Relaxed structures: Fm-3m CdF2(111) on R-3 NaBiO3(0001)

7 cells of CdF2(111) on 3 of NaBiO3(0001), with [12-3] along [10-10]; the film is strained by −4.0% and −4.0% in the plane and +5.9% along its normal. The learned potential PET-MAD placed the film on the substrate, for up to three pairs of terminations. DFT then relaxed up to 6 Å on each side of the interface, with the rest of the substrate held and the rest of the film rigid, and the same atoms of each slab alone.

The interface (24 Bi, 42 Cd, 84 F, 24 Na and 72 O atoms), relaxed in r2SCAN+rVV10:
246
Lattice="0 9.6631 0 -8.3685 -4.8316 0 0 0 53.76" pbc="T T F"
Na -5.58 -0.002 6.932
Na -2.791 4.829 6.932
Na -0.001 9.661 6.932
O -7.279 -3.023 7.66
O -4.554 -1.851 7.66
O -7.692 0.036 7.659
O -2.113 0.036 7.659
O -4.49 1.809 7.66
O -7.344 2.981 7.66
O -1.765 2.981 7.66
O -4.902 4.868 7.659
O -1.7 6.64 7.66
Bi -5.578 3.22 8.755
Bi 0.001 3.22 8.755
Bi -2.789 8.052 8.755
Bi -8.367 1.61 8.925
Bi -2.788 1.61 8.925
Bi -5.578 6.442 8.925
O -6.678 -1.796 10.03
O -3.473 -0.055 10.031
O -6.584 1.847 10.03
O -1.004 1.847 10.03
O -3.888 3.036 10.03
O -6.263 4.776 10.031
O -0.684 4.776 10.031
O -3.794 6.679 10.03
O -1.099 7.868 10.03
Na -5.58 -0.001 11.048
Na -0.001 -0.001 11.048
Na -2.791 4.83 11.048
Na -2.789 -1.611 11.92
Na -5.579 3.221 11.92
Na 0 3.221 11.92
O -7.396 -3.474 12.912
O -4.889 -1.521 12.912
O -7.241 0.163 12.912
O -1.662 0.163 12.912
O -4.606 1.358 12.912
O -7.679 3.31 12.912
O -2.1 3.311 12.912
O -4.452 4.995 12.912
O -1.817 6.189 12.912
Bi -5.579 -3.221 13.923
Bi -2.789 1.61 13.923
Bi 0 6.442 13.923
Bi -5.579 0 14.273
Bi 0 0 14.273
Bi -2.789 4.832 14.273
O -6.269 -1.7 15.284
O -3.762 0.253 15.284
O -6.707 1.447 15.284
O -1.127 1.447 15.284
O -3.479 3.132 15.284
O -6.552 5.084 15.284
O -0.973 5.084 15.284
O -3.917 6.279 15.284
O -0.69 7.963 15.284
Na -2.789 -1.611 16.276
Na -5.579 3.221 16.276
Na 0 3.221 16.276
Na -5.579 -3.221 17.13
Na -2.789 1.61 17.13
Na 0 6.442 17.13
O -7.679 -3.132 18.123
O -4.452 -1.447 18.123
O -7.396 -0.253 18.123
O -1.817 -0.253 18.123
O -4.889 1.7 18.123
O -7.241 3.384 18.123
O -1.662 3.385 18.123
O -4.606 4.579 18.123
O -2.1 6.532 18.123
Bi -5.579 0 19.133
Bi 0 0 19.133
Bi -2.789 4.832 19.133
Bi -2.789 -1.611 19.484
Bi -5.579 3.221 19.484
Bi 0 3.221 19.484
O -6.552 -1.358 20.494
O -3.917 -0.163 20.494
O -6.269 1.521 20.494
O -0.69 1.521 20.494
O -3.762 3.474 20.494
O -6.707 4.668 20.494
O -1.127 4.668 20.494
O -3.479 6.353 20.494
O -0.973 8.306 20.494
Na -5.579 -3.221 21.487
Na -2.789 1.611 21.484
Na 0 6.442 21.514
Na -5.581 -0.003 22.373
Na -8.365 4.829 22.371
Na -2.791 4.836 22.373
O -7.275 -3.04 23.399
O -4.569 -1.846 23.397
O -2.099 0.047 23.396
O -7.671 0.058 23.438
O -4.489 1.796 23.396
O -7.373 2.996 23.447
O -1.781 2.99 23.393
O -4.891 4.879 23.404
O -1.696 6.615 23.441
Bi -2.789 -1.6 24.517
Bi -5.571 3.213 24.521
Bi -0.009 3.217 24.512
Bi -5.578 -3.22 24.671
Bi -2.789 1.611 24.67
Bi -0.002 6.44 24.732
O -6.709 -1.868 25.793
O -3.481 -0.023 25.756
O -1.026 1.83 25.754
O -6.598 1.855 25.807
O -3.861 3.023 25.762
O -6.173 4.789 25.806
O -0.676 4.779 25.801
O -3.846 6.751 25.8
O -1.103 7.851 25.807
Na -8.315 4.838 26.423
Na -2.828 4.873 26.439
Na -5.594 -0.05 26.457
F -5.985 -1.065 28.512
F -7.356 5.004 28.497
F -3.555 5.615 28.503
F -2.409 -0.496 28.605
F -4.861 2.204 28.583
F -1.281 2.993 28.599
F -0.059 6.401 28.702
Cd -7.625 -2.542 29.322
Cd -4.022 -1.898 29.331
Cd -5.259 4.317 29.292
Cd -2.848 1.572 29.421
Cd -6.438 0.922 29.546
Cd -1.617 5.002 29.55
Cd -0.49 8.453 29.532
F -5.636 6.393 30.11
F -7.98 -0.55 30.33
F -4.421 0.157 30.308
F -0.835 0.918 30.3
F -6.808 3.023 30.313
F -3.295 3.64 30.298
F -2.113 7.077 30.327
F -7.585 -2.584 31.872
F -4.082 -1.91 31.868
F -6.438 0.905 31.883
F -2.843 1.573 31.868
F -5.247 4.379 31.881
F -1.636 5.007 31.885
F -0.475 8.462 31.878
Cd -8.014 -0.516 32.744
Cd -4.431 0.181 32.706
Cd -0.848 0.895 32.706
Cd -6.826 2.975 32.739
Cd -3.265 3.638 32.709
Cd -5.638 6.402 32.735
Cd -2.073 7.089 32.74
F -6.027 -1.177 33.586
F -2.447 -0.497 33.565
F -4.84 2.257 33.57
F -1.258 2.95 33.568
F -7.246 5.024 33.589
F -3.639 5.7 33.588
F -0.06 6.404 33.572
F -8.027 -0.499 35.156
F -4.441 0.191 35.156
F -0.854 0.881 35.156
F -6.832 2.952 35.156
F -3.245 3.642 35.156
F -5.636 6.403 35.156
F -2.05 7.093 35.156
Cd -6.036 -1.19 36.004
Cd -2.449 -0.499 36.004
Cd -4.84 2.261 36.004
Cd -1.254 2.952 36.004
Cd -7.231 5.022 36.004
Cd -3.645 5.713 36.004
Cd -0.058 6.403 36.004
F -7.629 -2.569 36.853
F -4.043 -1.879 36.853
F -6.434 0.882 36.853
F -2.847 1.572 36.853
F -5.238 4.333 36.853
F -1.652 5.023 36.853
F -0.456 8.474 36.853
F -6.035 -1.189 38.443
F -2.448 -0.499 38.443
F -4.839 2.262 38.443
F -1.253 2.952 38.443
F -7.23 5.023 38.443
F -3.644 5.713 38.443
F -0.057 6.403 38.443
Cd -7.63 -2.57 39.292
Cd -4.043 -1.88 39.292
Cd -6.434 0.881 39.292
Cd -2.848 1.571 39.292
Cd -5.239 4.332 39.292
Cd -1.652 5.022 39.292
Cd -0.457 8.473 39.292
F -8.028 -0.499 40.14
F -4.441 0.192 40.14
F -0.855 0.882 40.14
F -6.832 2.953 40.14
F -3.246 3.643 40.14
F -5.637 6.404 40.14
F -2.05 7.094 40.14
F -7.629 -2.568 41.71
F -4.042 -1.877 41.71
F -6.433 0.883 41.71
F -2.847 1.574 41.71
F -5.238 4.334 41.71
F -1.651 5.025 41.71
F -0.456 8.476 41.71
Cd -8.029 -0.498 42.568
Cd -4.442 0.192 42.568
Cd -0.856 0.882 42.568
Cd -6.833 2.953 42.568
Cd -3.247 3.643 42.568
Cd -5.638 6.404 42.568
Cd -2.051 7.094 42.568
F -6.036 -1.187 43.404
F -2.449 -0.497 43.404
F -4.84 2.264 43.404
F -1.254 2.954 43.404
F -7.231 5.025 43.404
F -3.645 5.715 43.404
F -0.058 6.405 43.404
F -8.028 -0.495 44.972
F -4.441 0.195 44.972
F -0.855 0.885 44.972
F -6.832 2.956 44.972
F -3.246 3.646 44.972
F -5.637 6.407 44.972
F -2.05 7.097 44.972
Cd -6.039 -1.184 45.844
Cd -2.452 -0.494 45.844
Cd -4.843 2.267 45.844
Cd -1.257 2.957 45.844
Cd -7.234 5.028 45.844
Cd -3.648 5.718 45.844
Cd -0.061 6.408 45.844
F -7.631 -2.562 46.718
F -4.045 -1.871 46.718
F -6.436 0.889 46.718
F -2.849 1.58 46.718
F -5.24 4.34 46.718
F -1.654 5.031 46.718
F -0.458 8.482 46.718

The strained slab of Fm-3m CdF2(111) alone (42 Cd and 84 F atoms), relaxed in r2SCAN+rVV10:
126
Lattice="0 9.6631 0 -8.3685 -4.8316 0 0 0 32" pbc="T T F"
F -6.038 -1.188 6.934
F -2.451 -0.499 6.935
F -4.842 2.262 6.932
F -1.256 2.952 6.935
F -7.234 5.022 6.934
F -3.649 5.713 6.934
F -0.06 6.404 6.935
Cd -7.631 -2.57 7.81
Cd -4.045 -1.88 7.81
Cd -6.436 0.882 7.809
Cd -2.849 1.572 7.811
Cd -5.241 4.332 7.81
Cd -1.655 5.023 7.809
Cd -0.459 8.474 7.81
F -8.03 -0.499 8.659
F -4.444 0.191 8.661
F -0.857 0.881 8.661
F -6.835 2.951 8.66
F -3.248 3.643 8.661
F -5.638 6.402 8.662
F -2.052 7.094 8.66
F -7.631 -2.571 10.232
F -4.046 -1.881 10.232
F -6.436 0.881 10.231
F -2.85 1.571 10.233
F -5.241 4.332 10.232
F -1.654 5.022 10.231
F -0.46 8.474 10.232
Cd -8.03 -0.5 11.086
Cd -4.444 0.19 11.086
Cd -0.857 0.88 11.086
Cd -6.836 2.951 11.086
Cd -3.248 3.641 11.086
Cd -5.639 6.402 11.087
Cd -2.053 7.093 11.086
F -6.038 -1.191 11.935
F -2.451 -0.5 11.935
F -4.843 2.261 11.934
F -1.256 2.951 11.935
F -7.232 5.021 11.935
F -3.646 5.712 11.936
F -0.061 6.402 11.936
F -8.031 -0.5 13.508
F -4.444 0.19 13.508
F -0.858 0.881 13.508
F -6.835 2.951 13.508
F -3.249 3.642 13.508
F -5.64 6.402 13.508
F -2.053 7.093 13.508
Cd -6.039 -1.191 14.356
Cd -2.453 -0.5 14.356
Cd -4.844 2.261 14.356
Cd -1.257 2.951 14.356
Cd -7.235 5.021 14.356
Cd -3.648 5.712 14.356
Cd -0.061 6.402 14.356
F -7.633 -2.57 15.205
F -4.046 -1.88 15.205
F -6.437 0.881 15.205
F -2.851 1.571 15.205
F -5.242 4.332 15.205
F -1.655 5.022 15.205
F -0.46 8.474 15.205
F -6.038 -1.19 16.796
F -2.452 -0.5 16.796
F -4.843 2.261 16.796
F -1.256 2.951 16.796
F -7.234 5.022 16.796
F -3.647 5.712 16.796
F -0.061 6.402 16.796
Cd -7.633 -2.571 17.644
Cd -4.047 -1.881 17.644
Cd -6.438 0.88 17.644
Cd -2.851 1.57 17.644
Cd -5.242 4.331 17.644
Cd -1.655 5.021 17.644
Cd -0.46 8.473 17.644
F -8.031 -0.499 18.492
F -4.445 0.191 18.492
F -0.858 0.881 18.492
F -6.836 2.952 18.492
F -3.249 3.642 18.492
F -5.64 6.403 18.492
F -2.054 7.093 18.492
F -7.632 -2.568 20.062
F -4.046 -1.878 20.062
F -6.437 0.883 20.062
F -2.85 1.573 20.062
F -5.241 4.334 20.062
F -1.655 5.024 20.062
F -0.459 8.475 20.062
Cd -8.032 -0.499 20.92
Cd -4.446 0.191 20.92
Cd -0.859 0.882 20.92
Cd -6.837 2.952 20.92
Cd -3.25 3.643 20.92
Cd -5.641 6.403 20.92
Cd -2.055 7.094 20.92
F -6.039 -1.188 21.756
F -2.453 -0.498 21.756
F -4.843 2.263 21.756
F -1.257 2.953 21.756
F -7.234 5.024 21.756
F -3.648 5.714 21.756
F -0.061 6.404 21.756
F -5.64 -3.257 23.325
F -8.031 -0.496 23.325
F -4.444 0.194 23.325
F -0.858 0.884 23.325
F -6.835 2.955 23.325
F -3.249 3.645 23.325
F -2.054 7.096 23.325
Cd -6.042 -1.185 24.196
Cd -2.455 -0.495 24.196
Cd -4.846 2.266 24.196
Cd -1.26 2.956 24.196
Cd -7.237 5.027 24.196
Cd -3.651 5.717 24.196
Cd -0.065 6.407 24.196
F -7.635 -2.563 25.07
F -4.048 -1.872 25.07
F -6.439 0.889 25.07
F -2.853 1.579 25.07
F -5.244 4.34 25.07
F -1.657 5.03 25.07
F -0.462 8.481 25.07
